Relaxed structures from a DFT study of the Cu vacancy on Al-terminated C2/m CuAl(11-1)

They can include metastable forms and reference structures, such as a clean host or a free molecule. Learned potentials proposed many of the starting structures, and made any amorphous part.

A slab (Al52Cu56), relaxed in r2SCAN with the first 40 atoms held:
108
Lattice="11.3421 6.1904 0 -2.6085 12.3808 0 0 0 23" pbc="T T F"
Cu 0.581 4.736 6.5
Cu 6.905 4.736 6.5
Cu -0.723 10.927 6.5
Cu 5.6 10.927 6.5
Al 0.105 0.126 6.562
Cu 2.614 3.221 6.562
Al -1.2 6.316 6.562
Al 5.123 6.316 6.562
Cu 3.342 7.896 6.624
Cu 9.665 7.896 6.624
Cu 1.31 9.411 6.562
Cu 7.633 9.411 6.562
Al 3.819 12.507 6.562
Cu 2.038 14.086 6.624
Cu 8.361 14.086 6.624
Cu 6.329 15.602 6.562
Al 2.56 5.586 7.631
Al 8.884 5.586 7.631
Al 1.256 11.776 7.631
Al 7.579 11.776 7.631
Cu 4.694 4.09 7.739
Cu 3.389 10.28 7.739
Cu 9.712 10.28 7.739
Cu 8.408 16.471 7.739
Al 0.588 2.634 7.898
Al -0.717 8.824 7.898
Al 5.607 8.824 7.898
Al 4.302 15.015 7.898
Al 3.333 2.197 8.723
Al 2.029 8.388 8.723
Al 8.352 8.388 8.723
Al 7.048 14.578 8.723
Cu 4.246 6.932 8.881
Cu 10.569 6.932 8.881
Cu 2.942 13.122 8.881
Cu 9.265 13.122 8.881
Al 0.056 5.436 8.989
Al 6.38 5.436 8.989
Al -1.248 11.626 8.989
Al 5.075 11.626 8.989
Cu 5.593 3.099 9.954
Al 3.827 4.687 10.047
Cu 4.289 9.29 9.954
Cu 10.612 9.29 9.954
Al 2.523 10.877 10.047
Al 8.846 10.877 10.047
Cu 9.308 15.48 9.954
Al 7.542 17.067 10.047
Cu 1.297 1.591 10.076
Cu 2.045 6.284 10.105
Cu 8.368 6.284 10.105
Cu -0.007 7.781 10.076
Cu 6.316 7.781 10.076
Cu 0.741 12.475 10.105
Cu 7.064 12.475 10.105
Cu 5.012 13.971 10.076
Cu 3.359 2.491 11.224
Al 1.238 3.912 11.168
Cu 2.055 8.681 11.224
Cu 8.378 8.681 11.224
Al -0.066 10.102 11.168
Al 6.257 10.102 11.168
Cu 7.074 14.872 11.224
Al 4.953 16.293 11.168
Al 4.254 7.169 11.378
Al 10.578 7.169 11.378
Al 2.95 13.359 11.378
Al 9.273 13.359 11.378
Al 0.796 6.721 12.189
Al 7.12 6.721 12.189
Al -0.508 12.911 12.189
Al 5.815 12.911 12.189
Cu 2.978 5.239 12.34
Cu 9.302 5.239 12.34
Cu 1.674 11.429 12.34
Cu 7.997 11.429 12.34
Al 5.048 3.726 12.486
Al 3.743 9.916 12.486
Al 10.067 9.916 12.486
Al 8.762 16.107 12.486
Cu 0.458 2.166 13.247
Cu -0.847 8.356 13.247
Cu 5.477 8.356 13.247
Cu 4.172 14.547 13.247
Cu 3.029 7.594 13.49
Cu 9.352 7.594 13.49
Cu 1.724 13.784 13.49
Cu 8.047 13.784 13.49
Cu 0.719 4.665 13.597
Cu 7.043 4.665 13.597
Cu -0.585 10.856 13.597
Cu 5.738 10.856 13.597
Al 2.656 3.132 13.839
Al 1.351 9.322 13.839
Al 7.675 9.322 13.839
Al 6.37 15.513 13.839
Al 4.966 6.014 13.967
Al 3.662 12.204 13.967
Al 9.985 12.204 13.967
Al 8.68 18.394 13.967
Cu 0.81 7.033 14.576
Cu 7.133 7.033 14.576
Cu -0.494 13.223 14.576
Cu 5.829 13.223 14.576
Al 2.616 5.552 14.981
Al 8.939 5.552 14.981
Al 1.312 11.742 14.981
Al 7.635 11.742 14.981

A slab (Al52Cu55), relaxed in r2SCAN with the first 40 atoms held:
107
Lattice="11.3421 6.1904 0 -2.6085 12.3808 0 0 0 23" pbc="T T F"
Cu 0.581 4.736 6.5
Cu 6.905 4.736 6.5
Cu -0.723 10.927 6.5
Cu 5.6 10.927 6.5
Al 0.105 0.126 6.562
Cu 2.614 3.221 6.562
Al -1.2 6.316 6.562
Al 5.123 6.316 6.562
Cu 3.342 7.896 6.624
Cu 9.665 7.896 6.624
Cu 1.31 9.411 6.562
Cu 7.633 9.411 6.562
Al 3.819 12.507 6.562
Cu 2.038 14.086 6.624
Cu 8.361 14.086 6.624
Cu 6.329 15.602 6.562
Al 2.56 5.586 7.631
Al 8.884 5.586 7.631
Al 1.256 11.776 7.631
Al 7.579 11.776 7.631
Cu 4.694 4.09 7.739
Cu 3.389 10.28 7.739
Cu 9.712 10.28 7.739
Cu 8.408 16.471 7.739
Al 0.588 2.634 7.898
Al -0.717 8.824 7.898
Al 5.607 8.824 7.898
Al 4.302 15.015 7.898
Al 3.333 2.197 8.723
Al 2.029 8.388 8.723
Al 8.352 8.388 8.723
Al 7.048 14.578 8.723
Cu 4.246 6.932 8.881
Cu 10.569 6.932 8.881
Cu 2.942 13.122 8.881
Cu 9.265 13.122 8.881
Al 0.056 5.436 8.989
Al 6.38 5.436 8.989
Al -1.248 11.626 8.989
Al 5.075 11.626 8.989
Cu 5.604 3.108 9.95
Cu 9.306 15.47 9.947
Al 3.84 4.7 10.047
Cu 4.288 9.294 9.958
Cu 10.628 9.283 9.979
Al 2.513 10.881 10.041
Al 8.848 10.875 10.043
Al 7.542 17.058 10.042
Cu 2.05 6.292 10.097
Cu 8.355 6.277 10.094
Cu -0.007 7.783 10.082
Cu 6.315 7.788 10.08
Cu 0.721 12.482 10.141
Cu 7.064 12.472 10.102
Cu 5.017 13.973 10.066
Cu 1.301 1.585 10.159
Al 1.273 3.974 11.114
Al -0.073 10.119 11.149
Cu 3.38 2.513 11.208
Cu 2.053 8.686 11.221
Cu 8.372 8.698 11.233
Al 6.242 10.106 11.189
Cu 7.074 14.858 11.218
Al 4.961 16.295 11.163
Al 10.516 7.119 11.327
Al 4.261 7.192 11.392
Al 2.969 13.356 11.359
Al 9.27 13.35 11.374
Al 0.813 6.716 12.192
Al 7.133 6.736 12.194
Al 5.805 12.9 12.18
Cu 9.303 5.231 12.329
Cu 2.999 5.27 12.34
Cu 1.698 11.42 12.342
Cu 7.983 11.441 12.339
Al -0.339 12.976 12.417
Al 5.063 3.773 12.486
Al 3.733 9.921 12.514
Al 10.047 9.975 12.479
Al 8.738 16.098 12.486
Cu 0.501 2.206 12.929
Cu -0.834 8.345 13.212
Cu 4.204 14.576 13.208
Cu 5.484 8.37 13.274
Cu 3.032 7.619 13.518
Cu 9.41 7.635 13.485
Cu 8.046 13.783 13.49
Cu 1.81 13.887 13.467
Cu 0.73 4.648 13.588
Cu 7.075 4.689 13.606
Cu -0.623 10.804 13.551
Cu 5.718 10.87 13.627
Al 2.638 3.08 13.796
Al 7.682 9.335 13.844
Al 1.335 9.365 13.854
Al -2.556 12.287 13.869
Al 6.38 15.514 13.852
Al 4.992 6.04 13.993
Al 3.612 12.241 13.954
Al 9.999 12.22 13.983
Cu 0.834 7.04 14.576
Cu 7.186 7.041 14.578
Cu 5.81 13.223 14.57
Al 0.989 12.045 14.81
Al 9.047 5.587 14.926
Al 2.628 5.51 14.956
Al 7.638 11.757 14.98

A slab (Al52Cu55), relaxed in r2SCAN with the first 40 atoms held:
107
Lattice="11.3421 6.1904 0 -2.6085 12.3808 0 0 0 23" pbc="T T F"
Cu 0.581 4.736 6.5
Cu 6.905 4.736 6.5
Cu -0.723 10.927 6.5
Cu 5.6 10.927 6.5
Al 0.105 0.126 6.562
Cu 2.614 3.221 6.562
Al -1.2 6.316 6.562
Al 5.123 6.316 6.562
Cu 3.342 7.896 6.624
Cu 9.665 7.896 6.624
Cu 1.31 9.411 6.562
Cu 7.633 9.411 6.562
Al 3.819 12.507 6.562
Cu 2.038 14.086 6.624
Cu 8.361 14.086 6.624
Cu 6.329 15.602 6.562
Al 2.56 5.586 7.631
Al 8.884 5.586 7.631
Al 1.256 11.776 7.631
Al 7.579 11.776 7.631
Cu 4.694 4.09 7.739
Cu 3.389 10.28 7.739
Cu 9.712 10.28 7.739
Cu 8.408 16.471 7.739
Al 0.588 2.634 7.898
Al -0.717 8.824 7.898
Al 5.607 8.824 7.898
Al 4.302 15.015 7.898
Al 3.333 2.197 8.723
Al 2.029 8.388 8.723
Al 8.352 8.388 8.723
Al 7.048 14.578 8.723
Cu 4.246 6.932 8.881
Cu 10.569 6.932 8.881
Cu 2.942 13.122 8.881
Cu 9.265 13.122 8.881
Al 0.056 5.436 8.989
Al 6.38 5.436 8.989
Al -1.248 11.626 8.989
Al 5.075 11.626 8.989
Cu 5.597 3.105 9.948
Al 3.827 4.686 10.041
Cu 4.284 9.296 9.966
Cu 10.615 9.286 9.96
Al 8.848 10.875 10.045
Cu 9.315 15.478 9.955
Al 7.541 17.065 10.048
Cu 1.305 1.592 10.056
Cu 2.042 6.272 10.094
Cu 8.37 6.288 10.101
Cu -0.009 7.775 10.077
Cu 6.317 7.79 10.083
Al 2.521 10.881 10.093
Cu 0.744 12.469 10.109
Cu 7.067 12.47 10.103
Cu 5.016 13.973 10.068
Al -0.031 10.114 11.145
Cu 3.37 2.498 11.225
Al 1.243 3.91 11.165
Cu 2.07 8.643 11.198
Cu 8.386 8.684 11.236
Al 6.244 10.103 11.191
Cu 7.076 14.863 11.217
Al 4.958 16.301 11.159
Al 4.258 7.163 11.38
Al 10.598 7.171 11.387
Al 2.951 13.351 11.354
Al 9.268 13.354 11.384
Al 0.796 6.713 12.192
Al 7.131 6.722 12.191
Al 5.816 12.891 12.177
Al -0.535 12.95 12.17
Cu 2.979 5.239 12.338
Cu 9.306 5.243 12.333
Cu 8.009 11.414 12.341
Al 5.056 3.761 12.473
Al 3.709 9.923 12.517
Al 10.085 9.907 12.493
Cu 1.633 11.495 12.519
Al 8.752 16.098 12.481
Cu 5.48 8.362 13.237
Cu 4.196 14.571 13.197
Cu 0.476 2.143 13.305
Cu -0.883 8.336 13.28
Cu 1.781 13.863 13.449
Cu 3.027 7.594 13.49
Cu 9.386 7.589 13.51
Cu -0.596 10.829 13.532
Cu 8.028 13.767 13.495
Cu 0.737 4.647 13.603
Cu 7.058 4.674 13.597
Cu 5.71 10.857 13.62
Al 1.31 9.304 13.727
Al 2.657 3.087 13.846
Al 7.679 9.321 13.84
Al 6.379 15.51 13.847
Al 3.621 12.257 13.893
Al 4.981 6.03 13.973
Al 9.988 12.185 13.988
Al 8.747 18.385 13.983
Cu 0.818 7.036 14.58
Cu 7.159 7.033 14.573
Cu 5.79 13.215 14.572
Al 0.019 12.834 14.796
Al 2.626 5.54 14.97
Al 8.977 5.55 14.968
Al 7.619 11.746 14.977

A slab (Al52Cu55), relaxed in r2SCAN with the first 40 atoms held:
107
Lattice="11.3421 6.1904 0 -2.6085 12.3808 0 0 0 23" pbc="T T F"
Cu 0.581 4.736 6.5
Cu 6.905 4.736 6.5
Cu -0.723 10.927 6.5
Cu 5.6 10.927 6.5
Al 0.105 0.126 6.562
Cu 2.614 3.221 6.562
Al -1.2 6.316 6.562
Al 5.123 6.316 6.562
Cu 3.342 7.896 6.624
Cu 9.665 7.896 6.624
Cu 1.31 9.411 6.562
Cu 7.633 9.411 6.562
Al 3.819 12.507 6.562
Cu 2.038 14.086 6.624
Cu 8.361 14.086 6.624
Cu 6.329 15.602 6.562
Al 2.56 5.586 7.631
Al 8.884 5.586 7.631
Al 1.256 11.776 7.631
Al 7.579 11.776 7.631
Cu 4.694 4.09 7.739
Cu 3.389 10.28 7.739
Cu 9.712 10.28 7.739
Cu 8.408 16.471 7.739
Al 0.588 2.634 7.898
Al -0.717 8.824 7.898
Al 5.607 8.824 7.898
Al 4.302 15.015 7.898
Al 3.333 2.197 8.723
Al 2.029 8.388 8.723
Al 8.352 8.388 8.723
Al 7.048 14.578 8.723
Cu 4.246 6.932 8.881
Cu 10.569 6.932 8.881
Cu 2.942 13.122 8.881
Cu 9.265 13.122 8.881
Al 0.056 5.436 8.989
Al 6.38 5.436 8.989
Al -1.248 11.626 8.989
Al 5.075 11.626 8.989
Cu 5.607 3.093 9.98
Al 3.825 4.692 10.025
Cu 4.285 9.291 9.964
Cu 10.634 9.285 9.97
Al 8.859 10.869 10.037
Cu 9.306 15.465 9.959
Cu 2.046 6.283 10.102
Cu 8.38 6.308 10.094
Cu -0.013 7.773 10.078
Cu 6.32 7.784 10.078
Al 2.507 10.873 10.07
Cu 7.083 12.465 10.073
Cu 5.015 13.947 10.082
Al 7.58 17.08 10.062
Cu 1.314 1.592 10.157
Cu 0.704 12.464 10.167
Al 5.028 16.445 10.923
Al -0.037 10.129 11.131
Cu 3.383 2.52 11.234
Al 1.26 3.959 11.151
Cu 2.066 8.659 11.201
Al 6.245 10.083 11.201
Cu 8.379 8.687 11.251
Al 2.873 13.296 11.31
Cu 7.011 14.879 11.261
Al 4.28 7.175 11.394
Al 10.551 7.152 11.362
Al 9.246 13.36 11.388
Al 0.807 6.721 12.2
Al 7.115 6.719 12.202
Al 5.946 12.763 12.188
Cu 3.018 5.246 12.342
Cu 8.04 11.389 12.334
Cu 9.285 5.216 12.369
Al 5.109 3.791 12.459
Al 3.73 9.894 12.513
Al 10.08 9.938 12.489
Cu 1.68 11.461 12.541
Al -0.335 13.012 12.461
Cu 4.527 14.676 12.494
Al 8.737 16.079 12.502
Cu 0.516 2.197 13.083
Cu -0.882 8.337 13.273
Cu 5.466 8.346 13.322
Cu 3.033 7.586 13.496
Cu 9.406 7.623 13.508
Cu -0.59 10.819 13.469
Cu 8.018 13.787 13.51
Cu 1.856 13.917 13.463
Cu 0.739 4.657 13.615
Cu 7.074 4.644 13.657
Al 1.316 9.292 13.717
Cu 5.696 10.837 13.659
Al 2.697 3.133 13.806
Al 7.671 9.323 13.845
Al -2.572 12.246 13.848
Al 3.656 12.297 13.823
Al 4.99 6.01 14.018
Al 9.981 12.2 13.991
Al 6.424 15.534 14.065
Cu 0.815 7.038 14.584
Cu 7.191 7.034 14.583
Cu 5.714 13.284 14.601
Al 3.695 14.864 14.808
Al 7.578 11.786 14.946
Al 2.622 5.545 14.986
Al 9.064 5.609 14.979

A slab (Al52Cu55), relaxed in r2SCAN with the first 40 atoms held:
107
Lattice="11.3421 6.1904 0 -2.6085 12.3808 0 0 0 23" pbc="T T F"
Cu 0.581 4.736 6.5
Cu 6.905 4.736 6.5
Cu -0.723 10.927 6.5
Cu 5.6 10.927 6.5
Al 0.105 0.126 6.562
Cu 2.614 3.221 6.562
Al -1.2 6.316 6.562
Al 5.123 6.316 6.562
Cu 3.342 7.896 6.624
Cu 9.665 7.896 6.624
Cu 1.31 9.411 6.562
Cu 7.633 9.411 6.562
Al 3.819 12.507 6.562
Cu 2.038 14.086 6.624
Cu 8.361 14.086 6.624
Cu 6.329 15.602 6.562
Al 2.56 5.586 7.631
Al 8.884 5.586 7.631
Al 1.256 11.776 7.631
Al 7.579 11.776 7.631
Cu 4.694 4.09 7.739
Cu 3.389 10.28 7.739
Cu 9.712 10.28 7.739
Cu 8.408 16.471 7.739
Al 0.588 2.634 7.898
Al -0.717 8.824 7.898
Al 5.607 8.824 7.898
Al 4.302 15.015 7.898
Al 3.333 2.197 8.723
Al 2.029 8.388 8.723
Al 8.352 8.388 8.723
Al 7.048 14.578 8.723
Cu 4.246 6.932 8.881
Cu 10.569 6.932 8.881
Cu 2.942 13.122 8.881
Cu 9.265 13.122 8.881
Al 0.056 5.436 8.989
Al 6.38 5.436 8.989
Al -1.248 11.626 8.989
Al 5.075 11.626 8.989
Cu 10.605 9.285 9.95
Cu 5.589 3.087 9.953
Al 3.837 4.681 10.049
Cu 4.295 9.284 9.953
Al 2.531 10.87 10.042
Al 8.842 10.892 10.024
Cu 9.307 15.473 9.955
Al 7.559 17.082 10.038
Cu 1.272 1.581 10.108
Cu 2.048 6.284 10.102
Cu 8.359 6.285 10.114
Cu -0.005 7.778 10.074
Cu 6.323 7.776 10.11
Cu 0.757 12.472 10.073
Cu 7.061 12.488 10.106
Cu 5.01 13.965 10.066
Al 1.27 3.979 11.061
Cu 2.061 8.679 11.227
Cu 8.362 8.744 11.235
Al -0.064 10.074 11.183
Al 6.243 10.134 11.151
Cu 7.071 14.889 11.225
Al 4.949 16.283 11.162
Cu 3.316 2.479 11.257
Al 4.245 7.154 11.363
Al 10.42 7.205 11.423
Al 2.957 13.358 11.387
Al 9.277 13.355 11.389
Al -0.452 12.78 12.139
Al 0.792 6.722 12.193
Al 5.817 12.929 12.2
Cu 2.983 5.236 12.344
Cu 9.333 5.173 12.341
Al 7.239 6.755 12.262
Cu 1.701 11.407 12.334
Cu 8.002 11.408 12.332
Al 10.112 9.937 12.429
Al 5.07 3.708 12.465
Al 3.749 9.909 12.492
Al 8.774 16.081 12.508
Cu 0.682 2.215 12.872
Cu 5.5 8.343 13.163
Cu -0.851 8.34 13.281
Cu 4.155 14.537 13.312
Cu 3.039 7.594 13.496
Cu 1.732 13.778 13.497
Cu 8.053 13.757 13.508
Cu 0.741 4.643 13.576
Cu 7.068 4.681 13.598
Cu -0.598 10.84 13.62
Cu 5.757 10.83 13.584
Al 7.748 9.22 13.773
Al 1.347 9.316 13.843
Al 6.354 15.489 13.816
Al 8.684 18.516 13.825
Al 2.737 3.18 13.926
Al 4.938 5.973 13.918
Al 3.669 12.18 13.984
Al 10.002 12.177 13.97
Cu -0.504 13.259 14.505
Cu 0.812 7.025 14.58
Cu 5.849 13.188 14.592
Cu 6.984 7.07 14.668
Al 8.948 5.823 14.81
Al 2.608 5.571 15.012
Al 7.648 11.661 14.958
Al 1.288 11.756 14.966

A slab (Al52Cu55), relaxed in r2SCAN with the first 40 atoms held:
107
Lattice="11.3421 6.1904 0 -2.6085 12.3808 0 0 0 23" pbc="T T F"
Cu 0.581 4.736 6.5
Cu 6.905 4.736 6.5
Cu -0.723 10.927 6.5
Cu 5.6 10.927 6.5
Al 0.105 0.126 6.562
Cu 2.614 3.221 6.562
Al -1.2 6.316 6.562
Al 5.123 6.316 6.562
Cu 3.342 7.896 6.624
Cu 9.665 7.896 6.624
Cu 1.31 9.411 6.562
Cu 7.633 9.411 6.562
Al 3.819 12.507 6.562
Cu 2.038 14.086 6.624
Cu 8.361 14.086 6.624
Cu 6.329 15.602 6.562
Al 2.56 5.586 7.631
Al 8.884 5.586 7.631
Al 1.256 11.776 7.631
Al 7.579 11.776 7.631
Cu 4.694 4.09 7.739
Cu 3.389 10.28 7.739
Cu 9.712 10.28 7.739
Cu 8.408 16.471 7.739
Al 0.588 2.634 7.898
Al -0.717 8.824 7.898
Al 5.607 8.824 7.898
Al 4.302 15.015 7.898
Al 3.333 2.197 8.723
Al 2.029 8.388 8.723
Al 8.352 8.388 8.723
Al 7.048 14.578 8.723
Cu 4.246 6.932 8.881
Cu 10.569 6.932 8.881
Cu 2.942 13.122 8.881
Cu 9.265 13.122 8.881
Al 0.056 5.436 8.989
Al 6.38 5.436 8.989
Al -1.248 11.626 8.989
Al 5.075 11.626 8.989
Cu 5.597 3.104 9.953
Al 3.83 4.691 10.03
Cu 4.29 9.291 9.95
Cu 10.619 9.294 9.956
Al 2.523 10.87 10.046
Al 8.839 10.874 10.035
Cu 9.31 15.476 9.956
Al 7.536 17.064 10.043
Cu 1.299 1.591 10.073
Cu 2.037 6.281 10.121
Cu 8.361 6.286 10.106
Cu -0.007 7.771 10.131
Cu 6.325 7.787 10.062
Cu 0.748 12.476 10.095
Cu 7.057 12.476 10.103
Cu 5.012 13.973 10.067
Al -0.051 10.137 11.136
Cu 3.368 2.498 11.218
Al 1.245 3.899 11.212
Cu 8.399 8.707 11.235
Al 6.261 10.096 11.168
Cu 7.065 14.879 11.224
Al 4.947 16.298 11.177
Al 10.554 7.146 11.344
Cu 2.032 8.654 11.256
Al 4.277 7.183 11.377
Al 9.25 13.334 11.359
Al 2.966 13.375 11.382
Al 7.114 6.76 12.197
Al -0.487 12.903 12.176
Al 5.803 12.929 12.187
Cu 3.02 5.237 12.321
Cu 9.289 5.252 12.335
Al 0.821 6.547 12.277
Cu 7.989 11.438 12.334
Cu 1.688 11.463 12.329
Al 5.056 3.738 12.483
Al 3.754 9.93 12.456
Al 10.128 10.001 12.487
Al 8.757 16.124 12.473
Cu 0.458 2.154 13.104
Cu -0.766 8.39 13.05
Cu 5.443 8.375 13.295
Cu 4.163 14.561 13.284
Cu 2.992 7.591 13.486
Cu 9.369 7.63 13.477
Cu 1.72 13.822 13.484
Cu 8.059 13.81 13.466
Cu 7.028 4.686 13.613
Cu -0.59 10.869 13.595
Cu 5.747 10.872 13.595
Al 2.578 3.163 13.761
Al 7.674 9.327 13.809
Al 1.399 9.418 13.821
Al 6.367 15.527 13.831
Al 4.931 6.042 13.944
Al 8.677 18.414 13.941
Al 3.655 12.208 13.971
Al 10.025 12.268 13.952
Cu -0.525 13.278 14.55
Cu 7.116 7.051 14.584
Cu 0.735 7.225 14.625
Cu 5.839 13.233 14.577
Al 2.331 5.527 14.792
Al 7.672 11.768 14.949
Al 8.939 5.583 14.959
Al 1.285 11.816 14.98

A slab (Al52Cu55), relaxed in r2SCAN with the first 40 atoms held:
107
Lattice="11.3421 6.1904 0 -2.6085 12.3808 0 0 0 23" pbc="T T F"
Cu 0.581 4.736 6.5
Cu 6.905 4.736 6.5
Cu -0.723 10.927 6.5
Cu 5.6 10.927 6.5
Al 0.105 0.126 6.562
Cu 2.614 3.221 6.562
Al -1.2 6.316 6.562
Al 5.123 6.316 6.562
Cu 3.342 7.896 6.624
Cu 9.665 7.896 6.624
Cu 1.31 9.411 6.562
Cu 7.633 9.411 6.562
Al 3.819 12.507 6.562
Cu 2.038 14.086 6.624
Cu 8.361 14.086 6.624
Cu 6.329 15.602 6.562
Al 2.56 5.586 7.631
Al 8.884 5.586 7.631
Al 1.256 11.776 7.631
Al 7.579 11.776 7.631
Cu 4.694 4.09 7.739
Cu 3.389 10.28 7.739
Cu 9.712 10.28 7.739
Cu 8.408 16.471 7.739
Al 0.588 2.634 7.898
Al -0.717 8.824 7.898
Al 5.607 8.824 7.898
Al 4.302 15.015 7.898
Al 3.333 2.197 8.723
Al 2.029 8.388 8.723
Al 8.352 8.388 8.723
Al 7.048 14.578 8.723
Cu 4.246 6.932 8.881
Cu 10.569 6.932 8.881
Cu 2.942 13.122 8.881
Cu 9.265 13.122 8.881
Al 0.056 5.436 8.989
Al 6.38 5.436 8.989
Al -1.248 11.626 8.989
Al 5.075 11.626 8.989
Cu 5.617 3.102 9.956
Al 3.855 4.694 10.046
Cu 4.299 9.291 9.977
Cu 10.612 9.28 9.977
Al 8.818 10.858 10.02
Cu 9.32 15.485 9.976
Cu 1.293 1.584 10.111
Cu 2.056 6.292 10.094
Cu 8.37 6.27 10.078
Cu 0 7.786 10.095
Cu 6.322 7.811 10.062
Al 2.534 10.874 10.082
Cu 0.755 12.469 10.087
Cu 7.064 12.463 10.099
Cu 5.021 13.972 10.065
Al 7.534 17.05 10.102
Al 1.303 4.047 10.981
Cu 3.343 2.522 11.246
Cu 2.088 8.65 11.217
Al -0.027 10.114 11.166
Al 6.247 10.134 11.192
Cu 7.115 14.824 11.189
Al 5.04 16.311 11.171
Al 10.459 7.084 11.331
Cu 8.362 8.661 11.304
Al 4.26 7.155 11.39
Al 2.952 13.347 11.351
Al 9.299 13.339 11.396
Al 7.012 6.583 12.057
Al 0.82 6.713 12.22
Al -0.365 12.868 12.189
Al 5.832 12.922 12.193
Cu 2.984 5.225 12.373
Al 10.087 10.078 12.384
Cu 7.995 11.449 12.352
Al 5.066 3.762 12.472
Al 3.751 9.899 12.542
Cu 1.72 11.426 12.494
Al 8.736 16.109 12.528
Cu 0.629 2.295 12.563
Cu 9.3 5.446 12.8
Cu 5.565 8.351 13.206
Cu 4.166 14.565 13.215
Cu -0.858 8.348 13.294
Cu 1.78 13.82 13.442
Cu 3.084 7.579 13.522
Cu 8.046 13.796 13.494
Cu 0.741 4.611 13.637
Cu 7.049 4.644 13.551
Cu -0.526 10.82 13.566
Cu 5.721 10.886 13.638
Al 6.35 15.515 13.722
Al 1.35 9.275 13.754
Al 2.699 3.071 13.906
Al 9.67 7.799 13.901
Al 7.672 9.407 13.902
Al -2.435 12.238 13.897
Al 3.642 12.256 13.905
Al 5.044 6.032 14.005
Al 10 12.214 14.033
Cu 7.405 6.976 14.354
Cu 0.85 7.021 14.601
Cu 5.794 13.269 14.587
Cu 0.657 2.031 14.924
Al 0.031 12.872 14.893
Al 2.661 5.53 14.985
Al 7.619 11.82 15.008

A slab (Al52Cu55), relaxed in r2SCAN with the first 40 atoms held:
107
Lattice="11.3421 6.1904 0 -2.6085 12.3808 0 0 0 23" pbc="T T F"
Cu 0.581 4.736 6.5
Cu 6.905 4.736 6.5
Cu -0.723 10.927 6.5
Cu 5.6 10.927 6.5
Al 0.105 0.126 6.562
Cu 2.614 3.221 6.562
Al -1.2 6.316 6.562
Al 5.123 6.316 6.562
Cu 3.342 7.896 6.624
Cu 9.665 7.896 6.624
Cu 1.31 9.411 6.562
Cu 7.633 9.411 6.562
Al 3.819 12.507 6.562
Cu 2.038 14.086 6.624
Cu 8.361 14.086 6.624
Cu 6.329 15.602 6.562
Al 2.56 5.586 7.631
Al 8.884 5.586 7.631
Al 1.256 11.776 7.631
Al 7.579 11.776 7.631
Cu 4.694 4.09 7.739
Cu 3.389 10.28 7.739
Cu 9.712 10.28 7.739
Cu 8.408 16.471 7.739
Al 0.588 2.634 7.898
Al -0.717 8.824 7.898
Al 5.607 8.824 7.898
Al 4.302 15.015 7.898
Al 3.333 2.197 8.723
Al 2.029 8.388 8.723
Al 8.352 8.388 8.723
Al 7.048 14.578 8.723
Cu 4.246 6.932 8.881
Cu 10.569 6.932 8.881
Cu 2.942 13.122 8.881
Cu 9.265 13.122 8.881
Al 0.056 5.436 8.989
Al 6.38 5.436 8.989
Al -1.248 11.626 8.989
Al 5.075 11.626 8.989
Cu 5.601 3.109 9.963
Cu 4.299 9.297 9.96
Cu 10.636 9.298 9.995
Al 8.832 10.873 10.031
Cu 9.323 15.473 9.971
Al 7.536 17.047 10.038
Cu 1.296 1.594 10.12
Al 3.85 4.7 10.095
Cu 2.06 6.284 10.098
Cu 8.351 6.268 10.086
Cu -0.001 7.779 10.07
Cu 6.321 7.79 10.083
Al 2.53 10.877 10.069
Cu 0.748 12.465 10.096
Cu 7.066 12.479 10.106
Cu 5.023 13.983 10.069
Al 1.318 4.041 11.058
Cu 3.376 2.484 11.21
Cu 2.079 8.662 11.195
Cu 8.383 8.691 11.232
Al -0.03 10.109 11.161
Al 6.253 10.114 11.187
Cu 7.093 14.873 11.235
Al 4.951 16.293 11.197
Al 10.472 7.081 11.298
Al 4.252 7.154 11.38
Al 2.975 13.344 11.357
Al 9.29 13.363 11.399
Al 0.813 6.733 12.179
Al 7.159 6.725 12.196
Al -0.4 12.876 12.203
Al 5.82 12.924 12.192
Cu 7.992 11.459 12.349
Cu 9.309 5.221 12.362
Al 5.05 3.75 12.515
Al 3.739 9.907 12.507
Al 10.04 10.022 12.452
Cu 1.703 11.422 12.474
Al 8.758 16.113 12.534
Cu 0.542 2.26 12.629
Cu 2.935 5.235 12.609
Cu 5.5 8.367 13.237
Cu -0.858 8.361 13.319
Cu 4.176 14.566 13.263
Cu 3.054 7.621 13.463
Cu 9.461 7.664 13.517
Cu 1.815 13.757 13.458
Cu 8.035 13.79 13.517
Cu 7.04 4.688 13.627
Cu -0.559 10.834 13.559
Cu 5.734 10.861 13.609
Al 2.753 2.958 13.777
Al 1.354 9.308 13.786
Al 7.694 9.33 13.843
Al 4.955 6.072 13.923
Al 3.657 12.223 13.904
Al -2.525 12.321 13.92
Al 6.359 15.51 13.864
Al 0.783 4.564 13.979
Al 9.958 12.257 14.037
Cu 0.906 6.983 14.536
Cu 7.157 7.041 14.582
Cu 5.803 13.215 14.591
Al 9.017 5.594 14.92
Al 0.024 12.83 14.914
Cu 0.8 2.121 14.981
Al 7.61 11.735 15.002
